Relaxed crystal structures

Mn5Al2Ge (I4/mmm), relaxed in r2SCAN:
{"group": "I4/mmm", "cell": {"a": 3.885, "c": 14.57}, "sites": [["Mn", "2a", 0, 0, 0], ["Mn", "8g", 0, 0.5, 0.126], ["Al", "4e", 0, 0, 0.2487], ["Ge", "2b", 0, 0, 0.5]]}

Mn5Ga2Ge (I4/mmm), relaxed in r2SCAN:
{"group": "I4/mmm", "cell": {"a": 3.91, "c": 14.684}, "sites": [["Mn", "2a", 0, 0, 0], ["Mn", "8g", 0, 0.5, 0.1272], ["Ga", "4e", 0, 0, 0.2488], ["Ge", "2b", 0, 0, 0.5]]}

Mn5In2Si (I4/mmm), relaxed in r2SCAN:
{"group": "I4/mmm", "cell": {"a": 4.111, "c": 15.031}, "sites": [["Mn", "2a", 0, 0, 0], ["Mn", "8g", 0, 0.5, 0.108], ["In", "4e", 0, 0, 0.2458], ["Si", "2b", 0, 0, 0.5]]}

Mn5Zn2Si (I4/mmm), relaxed in r2SCAN:
{"group": "I4/mmm", "cell": {"a": 3.784, "c": 14.348}, "sites": [["Mn", "2a", 0, 0, 0], ["Mn", "8g", 0, 0.5, 0.1211], ["Zn", "4e", 0, 0, 0.2493], ["Si", "2b", 0, 0, 0.5]]}

Mn5Ga2Sn (I4/mmm), relaxed in r2SCAN:
{"group": "I4/mmm", "cell": {"a": 4.009, "c": 15.139}, "sites": [["Mn", "2a", 0, 0, 0], ["Mn", "8g", 0, 0.5, 0.1345], ["Ga", "4e", 0, 0, 0.2485], ["Sn", "2b", 0, 0, 0.5]]}

Mn5Al2Si (I4/mmm), relaxed in r2SCAN:
{"group": "I4/mmm", "cell": {"a": 3.803, "c": 14.278}, "sites": [["Mn", "2a", 0, 0, 0], ["Mn", "8g", 0, 0.5, 0.1219], ["Al", "4e", 0, 0, 0.2488], ["Si", "2b", 0, 0, 0.5]]}

Mn5Cd2Si (I4/mmm), relaxed in r2SCAN:
{"group": "I4/mmm", "cell": {"a": 4.007, "c": 15.5}, "sites": [["Mn", "2a", 0, 0, 0], ["Mn", "8g", 0, 0.5, 0.1083], ["Cd", "4e", 0, 0, 0.2475], ["Si", "2b", 0, 0, 0.5]]}
